Relaxed structures from a DFT study of Si on Al's site in a stack of amorphous Al2O3 between Mo(110) electrodes

They can include metastable forms and reference structures, such as a clean host or a free molecule. Learned potentials proposed many of the starting structures, and made any amorphous part.

A periodic cell (Al65Mo80O99Si), relaxed in r2SCAN:
245
Lattice="10.3305 0 0 -0.961 10.8722 0 0.2817 -0.5914 27.2371" pbc="T T T"
Mo 1.284 0.748 0.045
Mo 8.759 4.211 0.033
Mo 3.219 8.221 0.028
Mo 8.34 9.564 0.015
Mo 8.96 1.442 0.077
Mo 3.663 2.826 0.091
Mo 6.12 4.976 0.11
Mo 0.848 6.161 0.067
Mo 8.57 6.872 0.087
Mo 5.489 10.571 0.068
Mo 7.796 0.508 2.213
Mo 5.125 1.192 2.206
Mo 2.508 1.833 2.183
Mo -0.114 2.519 2.214
Mo 7.545 3.186 2.228
Mo 4.91 3.904 2.197
Mo 2.282 4.542 2.202
Mo -0.328 5.183 2.213
Mo 7.324 5.951 2.23
Mo 4.652 6.607 2.223
Mo 2.02 7.24 2.198
Mo -0.608 7.934 2.219
Mo 7.047 8.654 2.159
Mo 4.4 9.341 2.178
Mo 1.791 9.981 2.173
Mo -0.84 10.657 2.223
Mo 3.948 0.146 4.426
Mo 1.317 0.791 4.45
Mo 6.35 2.19 4.432
Mo 3.704 2.853 4.444
Mo 1.087 3.497 4.426
Mo 8.764 4.21 4.446
Mo 3.473 5.559 4.437
Mo 0.842 6.235 4.425
Mo 8.508 6.934 4.406
Mo 5.856 7.63 4.442
Mo 3.232 8.293 4.445
Mo 0.601 8.956 4.443
Mo 5.628 10.335 4.423
Mo 8.995 1.485 4.455
Mo 6.101 4.897 4.456
Mo 8.266 9.653 4.452
Mo -0.324 5.188 6.607
Mo 7.304 5.907 6.644
Mo 7.804 0.487 6.69
Mo 5.163 1.141 6.652
Mo 2.522 1.842 6.715
Mo -0.093 2.508 6.684
Mo 7.597 3.214 6.673
Mo 4.937 3.879 6.707
Mo 2.298 4.555 6.678
Mo 4.68 6.613 6.691
Mo 2.024 7.255 6.671
Mo -0.589 7.943 6.651
Mo 7.042 8.659 6.665
Mo 4.414 9.315 6.684
Mo 1.783 9.971 6.682
Mo -0.845 10.661 6.665
Mo 8.542 6.864 8.657
Mo 9.166 1.457 8.82
Mo 3.417 5.534 8.797
Mo 5.831 7.581 8.834
Mo 0.548 8.979 8.827
Mo 3.921 0.102 8.857
Mo 1.345 0.686 8.928
Mo 6.323 2.145 8.897
Mo 3.757 2.784 8.874
Mo 8.851 4.252 8.858
Mo 6.01 4.957 8.948
Mo 0.804 6.216 8.934
Mo 3.217 8.25 8.86
Mo 1.07 3.605 8.965
Mo 8.247 9.6 8.976
Mo 5.635 10.418 8.967
O 7.261 3.702 9.972
O 9.844 3.065 10.307
O 1.202 7.636 10.436
O 2.65 3.117 10.625
O 4.412 7.871 10.69
Al 7.908 0.488 11.031
O 3.878 0.177 11.148
O 1.107 0.975 11.145
Al 5.264 1.338 11.051
Al 8.076 7.674 11.068
Al 9.423 10.37 11.146
O 5.595 4.913 11.189
Al 4.246 9.582 11.162
O 3.108 5.639 11.317
Al 4.82 6.404 11.618
Al 6.953 3.953 11.739
Si 2.567 4.199 11.796
O 7.988 2.161 11.905
Al 2.371 0.188 12.043
O 6.689 7.159 11.989
Al 9.606 3.244 12.139
Al 0.651 7.892 12.095
O 8.528 4.7 12.173
O 0.409 9.613 12.209
O 9.044 -0.188 12.332
O 9.339 7.284 12.429
O 1.016 4.049 12.463
O 5.738 1.171 12.793
O 3.75 9.498 12.918
O 3.271 3.857 13.294
O 6.363 3.523 13.431
Al 8.84 5.867 13.435
O 4.657 6.913 13.359
Al 7.452 2.083 13.631
O 1.673 7.566 13.56
O 2.849 0.442 13.732
Al 6.404 7.36 13.702
Al 3.41 8.06 13.844
Al 4.674 0.308 13.882
O 9.125 2.859 13.957
Al 7.851 10.28 14.018
Al 1.552 4.262 14.211
O 6.854 8.906 14.224
Al 4.803 3.623 14.251
O -0.049 5.496 14.4
O 7.45 6.138 14.525
O 7.717 0.681 14.698
O 10.372 -0.306 14.928
Al 1.051 6.721 15.037
Al 1.809 -0.053 15.109
O 4.541 2.117 15.136
O 2.357 5.536 15.214
O 1.024 3.051 15.276
O 5.09 5.034 15.3
O 4.33 10.414 15.312
O 3.683 7.858 15.585
Al 9.567 3.292 15.68
O 1.652 9.429 15.864
Al 3.86 6.117 15.953
Al 6.873 -0.139 16.103
Al 6.745 5.303 16.105
O 7.875 3.819 16.196
O 2.034 1.145 16.363
Al 9.798 -0.042 16.634
Al 3.712 1.626 16.61
Al 3.469 9.459 16.619
O 0.477 7.086 16.663
O 7.412 9.833 16.658
O 9.712 1.745 16.889
Al 1.354 2.704 17.134
O 6.567 6.788 17.138
O 0.229 4.174 17.201
O 6.77 1.212 17.272
Al 0.839 8.686 17.367
O 5.159 9.51 17.511
O 4.234 0.271 17.556
Al 6.963 2.936 17.607
O 5.932 4.331 17.628
Al 6.656 8.477 17.626
O -0.325 9.994 17.576
O 3.141 2.923 17.705
O 3.92 6.149 17.661
Al 0.35 5.745 17.92
O 2.585 8.667 18.077
Al 5.704 0.323 18.634
Al 9.486 1.924 18.686
Al 5.322 5.599 18.725
O 8.242 3.155 18.88
Al 3.217 7.161 18.94
O 9.383 5.961 19.036
O 1.673 6.194 19.03
O 0.82 2.352 19.061
O 9.351 0.254 19.153
O 5.552 2.156 19.239
O 0.356 8.442 19.189
Al 3.996 3.006 19.267
O 7.32 8.551 19.278
Al -0.561 9.953 19.433
O 4.912 7.199 19.649
Al 2.197 9.671 19.628
Al 8.33 4.769 19.655
O 3.964 4.668 19.82
O 3.753 10.31 19.939
O 1.875 -0.037 20.003
O 6.929 0.29 20.037
O 6.665 5.3 19.998
Al 7.382 10.11 20.348
Al 0.852 7.102 20.359
Al 1.579 1.64 20.499
Al 6.409 7.597 20.585
O 2.349 8.206 20.611
O 3.243 2.163 20.675
Al 6.511 1.885 20.873
O 9.027 9.844 21.137
O 9.112 4.612 21.299
O 8.122 2.071 21.45
Al 3.235 5.072 21.402
O 6.262 9.156 21.431
Al 4.737 10.093 21.392
O 5.636 3.322 21.588
O -0.36 7.48 21.625
O 1.927 6.178 21.692
O 0.575 2.067 21.947
Al 6.16 5.011 21.884
O 7.264 6.612 21.907
O 5.423 0.878 22.147
Al 9.35 3.02 22.094
O 4.613 5.913 22.12
Al 8.963 6.172 22.132
Al 4.2 2.461 22.245
Al 2.653 7.754 22.387
O 3.911 8.995 22.517
O 2.953 3.782 22.572
Al -0.461 9.095 22.584
O 1.379 -0.258 23.421
O 1.229 8.332 23.501
O 8.4 8.904 23.65
Al 0.686 1.349 23.652
O 6.152 4.737 23.736
O 9.266 3.525 23.78
Al 4.794 6.005 23.946
O 8.913 6.169 23.881
O 4.394 2.2 24.01
O 5.873 7.432 24.026
O 5.771 10.259 23.983
Al 5.506 0.739 24.07
O 9.301 0.979 24.055
O 3.338 7.166 24.084
Al 7.616 7.357 24.194
Al 4.632 8.805 24.214
Al 2.381 3.971 24.271
Al 7.499 10.313 24.26
O 1.169 5.328 24.454
O 6.732 1.991 24.714
O 1.489 2.514 24.699
Al 1.52 9.848 24.716
O 3.328 10.276 24.703
Al 5.483 3.447 24.858
O 3.911 4.692 24.912
Al 9.744 4.902 24.903
Al 1.682 7.046 24.897
Al 8.476 2.39 24.972
O 7.777 7.459 25.978
O 4.954 8.486 26.04
O 7.535 10.173 26.015
Mo 4.178 -0.347 27.107
Mo 1.305 2.825 27.079
Mo 3.777 5.005 27.136
Mo 6.586 1.72 27.184
Mo 6.115 7.053 27.226
Mo 0.895 8.405 27.164

A periodic cell (Al65Mo80O99Si), relaxed in r2SCAN:
245
Lattice="10.3305 0 0 -0.961 10.8722 0 0.2817 -0.5914 27.2371" pbc="T T T"
Mo 8.742 4.215 0.041
Mo 3.194 8.226 0.031
Mo 8.311 9.556 0.014
Mo 1.264 0.746 0.052
Mo 8.931 1.445 0.086
Mo 3.643 2.823 0.096
Mo 6.105 4.979 0.117
Mo 0.823 6.173 0.069
Mo 8.545 6.879 0.08
Mo 5.471 10.568 0.071
Mo 7.774 0.512 2.219
Mo 5.099 1.191 2.204
Mo 2.48 1.835 2.188
Mo -0.137 2.522 2.217
Mo 7.518 3.191 2.231
Mo 4.885 3.904 2.197
Mo 2.255 4.547 2.204
Mo -0.351 5.189 2.213
Mo 7.296 5.956 2.227
Mo 4.625 6.613 2.226
Mo 1.994 7.245 2.204
Mo -0.635 7.935 2.221
Mo 7.022 8.66 2.154
Mo 4.375 9.345 2.182
Mo 1.761 9.98 2.178
Mo -0.861 10.656 2.222
Mo 3.922 0.153 4.434
Mo 8.972 1.485 4.45
Mo 6.326 2.19 4.439
Mo 3.681 2.853 4.437
Mo 1.062 3.508 4.425
Mo 8.742 4.213 4.447
Mo 3.444 5.569 4.445
Mo 0.812 6.246 4.428
Mo 8.49 6.939 4.394
Mo 5.831 7.636 4.445
Mo 3.199 8.306 4.445
Mo 5.596 10.344 4.43
Mo 1.291 0.797 4.453
Mo 6.074 4.899 4.451
Mo 0.582 8.962 4.458
Mo 8.245 9.652 4.454
Mo -0.356 5.193 6.617
Mo 7.274 5.905 6.632
Mo 7.02 8.673 6.648
Mo 7.787 0.486 6.687
Mo 5.137 1.156 6.673
Mo 2.502 1.84 6.702
Mo -0.122 2.519 6.69
Mo 7.588 3.189 6.67
Mo 4.9 3.886 6.698
Mo 2.256 4.567 6.657
Mo 4.625 6.649 6.678
Mo 2.005 7.248 6.709
Mo -0.613 7.951 6.658
Mo 4.392 9.334 6.687
Mo 1.757 9.968 6.694
Mo -0.874 10.677 6.671
Mo 8.529 6.888 8.631
Mo 9.142 1.464 8.845
Mo 3.641 2.88 8.831
Mo 6.04 5.025 8.766
Mo 0.508 8.986 8.85
Mo 3.907 0.107 8.88
Mo 6.375 2.19 8.918
Mo 0.958 3.575 8.882
Mo 8.737 4.252 8.913
Mo 3.418 5.45 8.934
Mo 0.78 6.229 8.929
Mo 5.8 7.58 8.851
Mo 3.177 8.247 8.887
Mo 5.645 10.465 8.924
Mo 1.375 0.728 8.951
Mo 8.263 9.623 9.002
O 7.097 3.872 10.118
O 9.812 3.034 10.32
O 1.315 7.73 10.422
O 4.472 7.976 10.672
O 3.914 0.118 11.009
Al 7.886 0.495 11.045
O 1.167 1.006 11.058
Al 5.052 1.487 11.055
Al 8.237 7.572 11.059
O 3.269 5.551 11.193
Al 4.236 9.688 11.15
Al -0.731 10.374 11.292
O 3.538 2.68 11.361
Al 5.075 6.465 11.443
O 5.402 4.631 11.84
Al 7.05 3.861 11.923
Si 3.821 4.215 11.889
O 6.854 6.877 11.921
O 7.951 2.15 11.975
Al 0.74 7.994 12.123
Al 2.201 1.719 12.237
Al 9.673 3.05 12.238
O 8.666 4.568 12.236
O 9.096 -0.08 12.303
O 9.484 7.161 12.346
O 0.284 9.597 12.468
O 1.139 3.144 12.688
O 5.609 1.261 12.758
O 3.765 9.497 12.894
O 4.788 6.955 13.22
Al 9.013 5.803 13.399
O 3.479 4.009 13.49
O 1.802 7.503 13.517
Al 4.598 0.225 13.727
O 2.832 0.765 13.669
Al 7.522 2.026 13.743
O 6.531 3.474 13.684
Al 6.537 7.236 13.651
Al 3.514 8.018 13.778
O 7.03 8.803 14.021
Al 7.925 10.245 13.963
O 9.158 2.731 14.073
Al 1.682 4.135 14.184
O 0.195 5.388 14.216
Al 4.997 3.713 14.506
O 7.656 6.106 14.51
O 7.69 0.556 14.656
O 10.38 -0.235 14.91
Al 1.822 0.006 14.999
Al 1.189 6.648 14.986
O 5.27 5.244 15.331
O 2.468 5.487 15.286
O 4.26 10.53 15.275
O 1.086 3.084 15.393
O 4.639 2.353 15.46
O 3.746 7.89 15.534
Al 9.616 3.269 15.744
O 1.66 9.471 15.784
Al 3.935 6.174 15.995
Al 6.837 -0.109 16.103
Al 6.902 5.395 16.15
O 7.94 3.86 16.258
O 2.039 1.119 16.368
Al 9.811 -0.024 16.598
O 0.509 7.061 16.583
Al 3.451 9.498 16.565
O 7.412 9.862 16.608
Al 3.69 1.629 16.688
O 9.72 1.747 16.927
O 6.758 6.887 17.087
Al 1.349 2.691 17.197
O 6.798 1.232 17.293
O 0.199 4.17 17.266
Al 0.833 8.691 17.285
O 5.165 9.53 17.458
O -0.343 9.978 17.546
O 4.23 0.259 17.598
Al 6.971 2.971 17.607
Al 6.704 8.531 17.611
O 5.999 4.407 17.683
O 4.003 6.212 17.698
O 3.086 2.883 17.819
Al 0.395 5.757 17.904
O 2.575 8.679 18.023
Al 5.714 0.328 18.643
Al 9.459 1.913 18.72
Al 5.293 5.566 18.827
O 8.229 3.165 18.922
O 1.728 6.203 18.991
Al 3.232 7.215 18.951
O 0.783 2.347 19.119
O 9.502 5.964 19.138
O 0.336 8.417 19.127
O 9.342 0.236 19.159
O 5.541 2.147 19.273
Al 3.978 2.964 19.331
O 7.315 8.567 19.292
Al -0.568 9.929 19.4
Al 2.203 9.686 19.578
Al 8.363 4.787 19.674
O 4.907 7.195 19.716
O 3.983 4.636 19.856
O 3.769 10.281 19.935
O 1.868 -0.05 19.974
O 6.93 0.283 20.055
O 6.703 5.366 20.055
Al 0.805 7.075 20.291
Al 7.39 10.109 20.367
Al 1.561 1.61 20.526
Al 6.429 7.587 20.607
O 2.323 8.211 20.569
O 3.229 2.127 20.73
Al 6.517 1.877 20.892
O 9.043 9.838 21.133
O 9.092 4.599 21.337
Al 3.238 5.076 21.422
Al 4.743 10.083 21.393
O 8.13 2.034 21.479
O 6.274 9.151 21.457
O 5.655 3.321 21.62
O -0.356 7.475 21.616
O 1.924 6.178 21.669
Al 6.181 5.011 21.937
O 0.572 2.056 21.981
O 7.281 6.632 21.997
Al 9.347 3.003 22.113
O 4.623 5.894 22.147
O 5.421 0.871 22.16
Al 8.991 6.166 22.158
Al 4.204 2.457 22.267
Al 2.624 7.761 22.352
O 3.894 8.988 22.509
O 2.956 3.784 22.589
Al -0.464 9.088 22.578
O 1.371 -0.261 23.436
O 1.213 8.33 23.49
O 8.394 8.898 23.648
Al 0.678 1.342 23.676
O 9.259 3.513 23.799
O 6.153 4.74 23.783
O 8.937 6.17 23.905
O 4.386 2.194 24.03
Al 4.773 6.003 23.967
O 5.845 7.431 24.049
O 5.756 10.248 23.995
Al 5.497 0.729 24.077
O 9.292 0.969 24.078
O 3.316 7.163 24.077
Al 7.594 7.338 24.151
Al 4.607 8.798 24.209
Al 2.375 3.965 24.281
Al 7.487 10.299 24.262
O 1.164 5.319 24.46
O 6.721 1.981 24.733
O 1.482 2.511 24.725
Al 1.506 9.836 24.716
O 3.31 10.273 24.707
Al 5.471 3.439 24.88
O 3.899 4.686 24.933
Al 9.743 4.892 24.915
Al 1.665 7.045 24.882
Al 8.465 2.38 24.983
O 7.753 7.454 25.96
O 4.921 8.495 26.047
O 7.515 10.174 26.021
Mo 4.156 -0.345 27.109
Mo 1.285 2.829 27.083
Mo 3.757 5.012 27.15
Mo 6.566 1.721 27.186
Mo 6.096 7.063 27.221
Mo 0.875 8.405 27.157
